Relaxed structures from a DFT study of Al in place of Zr paired with a vacancy of O at the 180° domain wall on (100) in polar orthorhombic (Pca21) ZrO2

They can include metastable forms and reference structures, such as a clean host or a free molecule. Learned potentials proposed many of the starting structures, and made any amorphous part.

The defect with the wall at one place (AlO127Zr63, charge +1), relaxed in r2SCAN+rVV10:
191
Lattice="5.0826 5.0604 0 -5.0826 5.0604 0 -0.0706 -0.079 42.0612" pbc="T T T"
Zr -4.954 4.956 0.158
Zr 0.129 4.956 0.159
O -2.761 5.817 0.597
O 2.321 5.817 0.597
O -1.213 3.432 1.253
O -1.213 8.493 1.253
O 1.327 3.615 1.361
O 1.327 8.676 1.361
O -0.431 0.782 1.95
O -0.431 5.843 1.95
Zr -2.401 4.921 2.452
Zr 2.682 4.921 2.452
Zr 0.093 2.576 2.785
Zr 0.093 7.636 2.785
O -3.077 6.665 3.26
O 2.006 6.665 3.26
O -1.158 3.956 3.865
O 3.924 3.956 3.866
O -3.705 3.937 4.016
O 1.377 3.937 4.016
O -0.579 1.583 4.555
O -0.579 6.644 4.554
Zr -2.442 2.568 5.081
Zr -2.442 7.628 5.081
Zr 0.097 4.92 5.416
Zr 0.097 9.98 5.416
O -3.136 5.916 5.935
O 1.946 5.916 5.935
O -1.176 3.547 6.483
O -1.176 8.607 6.483
O 1.365 3.552 6.667
O 1.365 8.612 6.668
O -0.608 0.854 7.195
O -0.608 5.915 7.195
Zr -2.455 4.924 7.722
Zr 2.628 4.925 7.722
Zr 0.079 2.568 8.051
Zr 0.079 7.628 8.051
O -3.163 6.628 8.59
O 1.92 6.628 8.59
O -1.192 3.936 9.119
O 3.891 3.936 9.119
O -3.733 3.936 9.315
O 1.349 3.937 9.314
O -0.63 1.569 9.837
O -0.63 6.63 9.837
Zr -2.473 2.561 10.362
Zr -2.473 7.621 10.361
Zr 0.063 4.92 10.689
Zr 0.064 9.98 10.689
O -3.183 5.921 11.24
O 1.898 5.922 11.241
O -1.208 3.554 11.76
O -1.208 8.614 11.76
O 1.332 3.549 11.96
O 1.333 8.61 11.963
O -0.65 0.858 12.482
O -0.651 5.918 12.482
Zr -2.49 4.926 13.003
Zr 2.593 4.923 13.002
Zr 0.046 2.566 13.327
Zr 0.045 7.627 13.329
O -3.206 6.622 13.888
O 1.878 6.619 13.892
O -1.226 3.927 14.403
O 3.857 3.929 14.402
O -3.768 3.932 14.612
O 1.316 3.937 14.606
O -0.673 1.563 15.127
O -0.67 6.623 15.126
Zr -2.509 2.555 15.641
Zr -2.508 7.617 15.644
Zr 0.026 4.915 15.966
Zr 0.028 9.981 15.972
O -3.22 5.917 16.534
O 1.846 5.932 16.551
O -1.246 3.556 17.047
O -1.241 8.616 17.042
O 1.294 3.539 17.248
O 1.303 8.608 17.265
O -0.698 0.866 17.774
O -0.696 5.917 17.77
Zr -2.52 4.918 18.284
Zr 2.551 4.92 18.286
Zr -0.007 2.574 18.613
Zr 0.018 7.618 18.606
O -3.272 6.602 19.18
O 1.835 6.601 19.235
O -1.271 3.918 19.697
O 3.823 3.909 19.67
O -3.801 3.913 19.928
O 1.275 3.956 19.878
O -0.725 1.548 20.438
O -0.721 6.613 20.392
Zr 2.528 2.533 20.883
Zr -2.542 2.558 20.963
Zr -0.008 4.955 21.271
Zr 0.008 9.966 21.251
O -3.291 5.889 21.827
O 1.813 5.941 21.961
O -1.271 3.616 22.311
O -1.278 8.62 22.285
O 1.292 3.499 22.415
O 1.217 8.514 22.665
O -0.773 0.865 23.077
O -0.736 6.049 23.074
Zr 2.614 4.766 23.458
Zr -2.527 4.963 23.581
Al 0.006 7.575 23.698
Zr 0.05 2.574 23.84
O -3.197 6.705 24.451
O -1.19 3.905 24.897
O -1.095 8.601 24.886
O 1.362 4.033 24.951
O 1.001 6.706 25.015
O -3.634 4.253 25.22
O -0.554 1.629 25.615
Zr -2.475 2.635 26.137
Zr 2.559 2.624 26.146
Zr 0.237 5.097 26.379
Zr -0.055 9.938 26.388
O -1.624 6.024 26.725
O 2.593 5.705 26.798
O 1.265 3.481 27.497
O -1.228 3.643 27.602
O 1.303 8.449 27.588
O -1.235 8.732 27.656
O 0.786 0.889 27.966
O 0.54 5.852 28.268
Zr -2.506 4.911 28.688
Zr 2.474 4.944 28.756
Zr 0.02 2.583 29.025
Zr -0.003 7.651 29.084
O -1.91 6.665 29.498
O 3.257 6.651 29.458
O 1.249 3.949 30.114
O -3.801 4.006 30.103
O -1.268 3.938 30.252
O 3.803 3.923 30.293
O 0.67 1.571 30.751
O 0.716 6.651 30.802
Zr -2.537 2.597 31.353
Zr 2.521 2.567 31.357
Zr -0.007 4.937 31.692
Zr -0.007 9.992 31.687
O -1.857 5.919 32.171
O 3.218 5.931 32.164
O 1.249 3.549 32.724
O 1.259 8.608 32.726
O -1.286 3.567 32.905
O -1.29 8.628 32.916
O 0.684 0.873 33.424
O 0.671 5.922 33.44
Zr -2.56 4.926 33.997
Zr 2.522 4.928 33.993
Zr -0.024 2.572 34.329
Zr -0.027 7.633 34.327
O -1.879 6.645 34.824
O 3.206 6.645 34.822
O -3.846 3.953 35.364
O 1.238 3.951 35.364
O -1.304 3.947 35.544
O 3.778 3.947 35.548
O 0.652 1.581 36.087
O 0.652 6.644 36.09
Zr -2.579 2.579 36.632
Zr 2.504 2.58 36.632
Zr -0.041 4.932 36.968
Zr -0.042 9.991 36.969
O -1.906 5.913 37.468
O 3.176 5.913 37.468
O 1.222 3.558 38.012
O 1.223 8.618 38.013
O -1.324 3.544 38.163
O -1.324 8.605 38.165
O 0.591 0.833 38.765
O 0.59 5.893 38.765
Zr -2.577 4.921 39.264
Zr 2.506 4.921 39.265
Zr -0.085 2.576 39.596
Zr -0.086 7.636 39.596
O -2.059 6.718 40.075
O 3.024 6.718 40.075
O -3.809 3.88 40.668
O 1.274 3.88 40.668
O -1.268 4.067 40.775
O 3.814 4.067 40.775
O 0.267 1.678 41.43
O 0.266 6.738 41.431
Zr -2.613 2.538 41.891
Zr 2.47 2.538 41.891

The defect with the wall at one place (AlO127Zr63, charge +1), relaxed in r2SCAN+rVV10:
191
Lattice="5.0826 5.0604 0 -5.0826 5.0604 0 -0.0706 -0.079 42.0612" pbc="T T T"
Zr 0.111 4.939 0.167
Zr 0.111 9.999 0.167
O -2.776 5.803 0.601
O 2.306 5.804 0.601
O -1.229 3.422 1.26
O -1.229 8.483 1.26
O 1.312 3.603 1.367
O 1.312 8.663 1.367
O -0.446 0.773 1.956
O -0.446 5.833 1.956
Zr -2.418 4.915 2.46
Zr 2.665 4.915 2.46
Zr 0.077 2.567 2.792
Zr 0.078 7.628 2.792
O -3.091 6.661 3.264
O 1.991 6.661 3.264
O -1.173 3.954 3.871
O 3.909 3.954 3.871
O -3.722 3.934 4.02
O 1.361 3.934 4.02
O -0.596 1.582 4.559
O -0.596 6.643 4.559
Zr -2.457 2.57 5.088
Zr -2.457 7.631 5.088
Zr 0.082 4.92 5.422
Zr 0.082 9.981 5.422
O -3.152 5.919 5.937
O 1.931 5.919 5.937
O -1.192 3.552 6.488
O -1.192 8.612 6.488
O 1.35 3.557 6.67
O 1.35 8.618 6.671
O -0.622 0.861 7.197
O -0.621 5.921 7.197
Zr -2.471 4.935 7.727
Zr 2.612 4.934 7.727
Zr 0.064 2.576 8.056
Zr 0.064 7.637 8.056
O -3.176 6.64 8.592
O 1.907 6.641 8.592
O -1.206 3.95 9.122
O 3.877 3.95 9.122
O -3.748 3.95 9.316
O 1.334 3.95 9.315
O -0.645 1.585 9.839
O -0.645 6.645 9.839
Zr -2.487 2.58 10.366
Zr -2.487 7.64 10.366
Zr 0.049 4.937 10.692
Zr 0.05 9.997 10.693
O -3.198 5.941 11.24
O 1.884 5.941 11.24
O -1.223 3.575 11.762
O -1.222 8.635 11.762
O 1.319 3.571 11.961
O 1.319 8.632 11.962
O -0.663 0.882 12.482
O -0.662 5.942 12.482
Zr -2.504 4.951 13.005
Zr 2.578 4.951 13.004
Zr 0.032 2.591 13.33
Zr 0.032 7.651 13.331
O -3.216 6.651 13.887
O 1.867 6.651 13.889
O -1.238 3.959 14.403
O 3.845 3.959 14.402
O -3.78 3.966 14.607
O 1.302 3.967 14.605
O -0.683 1.597 15.126
O -0.683 6.656 15.127
Zr -2.52 2.593 15.644
Zr 2.562 2.594 15.642
Zr 0.016 4.949 15.969
Zr 0.015 10.013 15.969
O -3.237 5.96 16.534
O 1.842 5.962 16.54
O -1.256 3.593 17.046
O -1.256 8.655 17.043
O 1.286 3.581 17.251
O 1.287 8.646 17.254
O -0.702 0.899 17.771
O -0.703 5.96 17.771
Zr -2.539 4.97 18.28
Zr 2.542 4.964 18.285
Zr -0.003 2.603 18.614
Zr -0.002 7.667 18.604
O -3.26 6.656 19.193
O 1.822 6.657 19.201
O -1.275 3.97 19.684
O 3.81 3.962 19.678
O -3.81 3.983 19.902
O 1.268 3.992 19.89
O -0.733 1.602 20.421
O -0.724 6.671 20.412
Zr -2.55 2.619 20.921
Zr 2.532 2.604 20.929
Zr -0.022 4.982 21.244
Zr -0.021 10.006 21.257
O -3.318 5.981 21.877
O 1.795 5.987 21.868
O -1.278 3.644 22.3
O -1.293 8.688 22.317
O 1.274 3.598 22.473
O 1.216 8.604 22.574
O -0.799 0.92 23.053
O -0.745 6.071 23.085
Zr 2.507 4.992 23.503
Zr -2.499 4.96 23.56
Al 0.049 7.611 23.587
Zr 0.079 2.571 23.841
O -3.253 6.646 24.529
O 1.417 6.686 24.541
O -1.137 3.869 24.908
O -0.985 8.495 24.924
O 1.397 4.008 25.014
O -3.568 4.184 25.204
O -0.684 1.475 25.604
Zr -2.502 2.535 26.079
Zr 2.622 2.606 26.132
Zr 0.036 9.864 26.368
Zr 0.178 4.893 26.499
O -1.583 5.998 26.738
O 2.25 5.718 26.85
O 1.275 3.361 27.542
O -1.227 3.569 27.596
O 1.272 8.335 27.566
O -1.252 8.794 27.646
O 0.797 0.806 27.982
O 0.394 5.702 28.415
Zr -2.502 4.852 28.708
Zr 2.413 4.908 28.785
Zr 0.021 2.493 29.056
Zr -0.045 7.588 29.078
O -1.969 6.632 29.5
O 3.248 6.592 29.456
O -3.814 3.948 30.094
O 1.237 3.884 30.155
O -1.282 3.876 30.263
O 3.788 3.861 30.305
O 0.648 1.511 30.775
O 0.693 6.62 30.823
Zr 2.507 2.524 31.382
Zr -2.56 2.551 31.365
Zr -0.023 4.89 31.704
Zr -0.028 9.932 31.697
O -1.875 5.865 32.175
O 3.193 5.877 32.166
O 1.232 3.503 32.745
O 1.244 8.565 32.737
O -1.303 3.52 32.914
O -1.307 8.581 32.929
O 0.661 0.826 33.435
O 0.651 5.878 33.451
Zr -2.577 4.886 34.008
Zr 2.504 4.889 34.007
Zr -0.04 2.53 34.34
Zr -0.043 7.591 34.342
O -1.899 6.607 34.831
O 3.185 6.608 34.829
O -3.863 3.916 35.374
O 1.221 3.916 35.377
O -1.32 3.91 35.553
O 3.762 3.911 35.557
O 0.635 1.547 36.097
O 0.635 6.61 36.101
Zr -2.596 2.549 36.643
Zr 2.487 2.549 36.643
Zr -0.059 4.898 36.979
Zr -0.06 9.959 36.98
O -1.924 5.882 37.475
O 3.158 5.883 37.474
O 1.206 3.528 38.023
O 1.206 8.589 38.022
O -1.342 3.515 38.172
O -1.342 8.576 38.173
O 0.571 0.806 38.773
O 0.571 5.865 38.774
Zr -2.594 4.898 39.274
Zr 2.489 4.897 39.275
Zr -0.102 2.551 39.606
Zr -0.102 7.611 39.606
O -2.079 6.697 40.081
O 3.003 6.697 40.081
O -3.827 3.86 40.676
O 1.256 3.86 40.677
O -1.285 4.047 40.781
O 3.798 4.047 40.782
O 0.245 1.66 41.44
O 0.245 6.721 41.44
Zr -2.627 2.524 41.9
Zr 2.456 2.524 41.9

The defect with the wall at one place (AlO127Zr63, charge +1), relaxed in r2SCAN+rVV10:
191
Lattice="5.0826 5.0604 0 -5.0826 5.0604 0 -0.0706 -0.079 42.0612" pbc="T T T"
Zr -4.981 4.968 0.17
Zr 0.102 4.968 0.17
O -2.791 5.83 0.603
O 2.293 5.83 0.603
O -1.235 3.444 1.258
O -1.235 8.505 1.258
O 1.304 3.626 1.367
O 1.304 8.686 1.367
O -0.455 0.795 1.955
O -0.455 5.856 1.954
Zr -2.421 4.93 2.465
Zr 2.661 4.93 2.465
Zr 0.076 2.585 2.798
Zr 0.076 7.645 2.798
O -3.095 6.674 3.266
O 1.988 6.674 3.266
O -1.173 3.967 3.872
O 3.91 3.967 3.872
O -3.72 3.945 4.022
O 1.363 3.945 4.022
O -0.592 1.591 4.56
O -0.592 6.651 4.56
Zr -2.453 2.577 5.095
Zr -2.453 7.637 5.095
Zr 0.088 4.929 5.43
Zr 0.088 9.99 5.43
O -3.143 5.922 5.941
O 1.94 5.922 5.941
O -1.18 3.552 6.489
O -1.18 8.612 6.489
O 1.36 3.56 6.674
O 1.36 8.62 6.674
O -0.611 0.861 7.201
O -0.611 5.921 7.201
Zr -2.455 4.927 7.736
Zr 2.627 4.927 7.736
Zr 0.081 2.571 8.066
Zr 0.082 7.632 8.065
O -3.159 6.633 8.596
O 1.924 6.633 8.597
O -1.186 3.941 9.126
O 3.897 3.941 9.126
O -3.727 3.939 9.322
O 1.356 3.938 9.322
O -0.622 1.571 9.844
O -0.622 6.632 9.843
Zr -2.463 2.565 10.377
Zr -2.463 7.625 10.377
Zr 0.076 4.924 10.704
Zr 0.076 9.984 10.704
O -3.169 5.922 11.247
O 1.914 5.923 11.248
O -1.191 3.553 11.768
O -1.191 8.614 11.766
O 1.35 3.552 11.969
O 1.35 8.612 11.969
O -0.632 0.86 12.489
O -0.632 5.919 12.489
Zr -2.469 4.922 13.018
Zr 2.614 4.922 13.018
Zr 0.069 2.564 13.343
Zr 0.07 7.624 13.344
O -3.181 6.621 13.895
O 1.903 6.62 13.899
O -1.199 3.928 14.412
O 3.885 3.927 14.407
O -3.739 3.932 14.616
O 1.344 3.932 14.619
O -0.643 1.561 15.134
O -0.641 6.618 15.135
Zr -2.477 2.556 15.659
Zr -2.476 7.614 15.658
Zr 0.06 4.913 15.985
Zr 0.063 9.981 15.984
O -3.187 5.916 16.545
O 1.886 5.925 16.555
O -1.204 8.613 17.042
O -1.206 3.548 17.06
O 1.335 3.542 17.269
O 1.339 8.602 17.263
O -0.654 0.861 17.782
O -0.655 5.912 17.782
Zr -2.483 4.914 18.304
Zr 2.599 4.913 18.299
Zr 0.05 2.563 18.64
Zr 0.058 7.611 18.61
O -3.207 6.607 19.199
O 1.873 6.593 19.227
O -1.216 3.921 19.714
O 3.87 3.896 19.662
O -3.75 3.919 19.901
O 1.329 3.936 19.93
O -0.68 1.542 20.43
O -0.651 6.616 20.43
Zr -2.499 2.545 20.946
Zr -2.485 7.605 20.942
Zr 0.037 9.944 21.239
Zr 0.064 4.947 21.303
O -3.234 5.892 21.848
O 1.896 5.908 21.934
O -1.214 3.579 22.339
O -1.262 8.682 22.27
O 1.334 3.526 22.542
O 1.259 8.502 22.56
O -0.661 0.858 23.06
O -0.704 6.041 23.107
Zr -2.477 4.905 23.532
Zr 2.674 4.866 23.58
Al 0.16 7.533 23.692
Zr 0.128 2.52 23.864
O -3.246 6.557 24.521
O 1.438 6.521 24.637
O -0.959 8.436 24.893
O -1.071 3.878 24.97
O 1.551 3.913 25.113
O -3.585 4.003 25.093
O -0.942 1.343 25.569
Zr -2.592 2.531 26.112
Zr -2.419 7.5 26.259
Zr 0.218 4.786 26.44
Zr 0.09 9.907 26.378
O -3.211 5.8 26.992
O 1.847 5.904 27.25
O -0.712 6.432 27.164
O 3.716 3.782 27.524
O 1.203 3.345 27.59
O -1.293 3.718 27.613
O 1.201 8.439 27.623
O -0.231 0.708 28.326
Zr -2.662 4.859 28.743
Zr 2.685 5.006 28.848
Zr -0.173 7.618 28.975
Zr -0.107 2.579 29.09
O -2.077 6.676 29.467
O 2.994 6.853 29.557
O 1.269 4.049 30.114
O -3.878 4.017 30.163
O 3.82 3.847 30.285
O -1.299 3.983 30.285
O 0.555 6.598 30.591
O 0.581 1.635 30.823
Zr -2.623 2.632 31.38
Zr 2.455 2.578 31.364
Zr -0.04 4.94 31.686
Zr -0.056 10.008 31.716
O 3.13 5.914 32.128
O -1.925 5.933 32.171
O 1.195 3.557 32.749
O 1.176 8.616 32.751
O -1.345 3.58 32.907
O -1.35 8.649 32.918
O 0.621 0.879 33.445
O 0.634 5.975 33.39
Zr -2.608 4.947 34.007
Zr 2.468 4.947 33.995
Zr -0.074 2.594 34.34
Zr -0.082 7.658 34.342
O -1.928 6.66 34.827
O 3.154 6.665 34.814
O -3.893 3.974 35.376
O 1.188 3.979 35.37
O -1.351 3.965 35.547
O 3.729 3.965 35.552
O 0.604 1.605 36.093
O 0.608 6.656 36.08
Zr -2.623 2.596 36.638
Zr 2.459 2.599 36.643
Zr -0.083 4.949 36.98
Zr -0.083 10.009 36.979
O -1.948 5.931 37.469
O 3.133 5.929 37.467
O 1.183 3.574 38.019
O 1.183 8.631 38.017
O -1.363 3.56 38.166
O -1.363 8.622 38.169
O 0.552 0.847 38.767
O 0.553 5.91 38.764
Zr -2.613 4.935 39.275
Zr 2.47 4.936 39.276
Zr -0.121 2.591 39.607
Zr -0.121 7.652 39.607
O -2.094 6.732 40.078
O 2.989 6.733 40.077
O -3.839 3.892 40.673
O 1.243 3.892 40.673
O -1.298 4.082 40.779
O 3.784 4.082 40.78
O 0.232 1.689 41.434
O 0.233 6.748 41.433
Zr -2.639 2.55 41.903
Zr 2.443 2.55 41.903
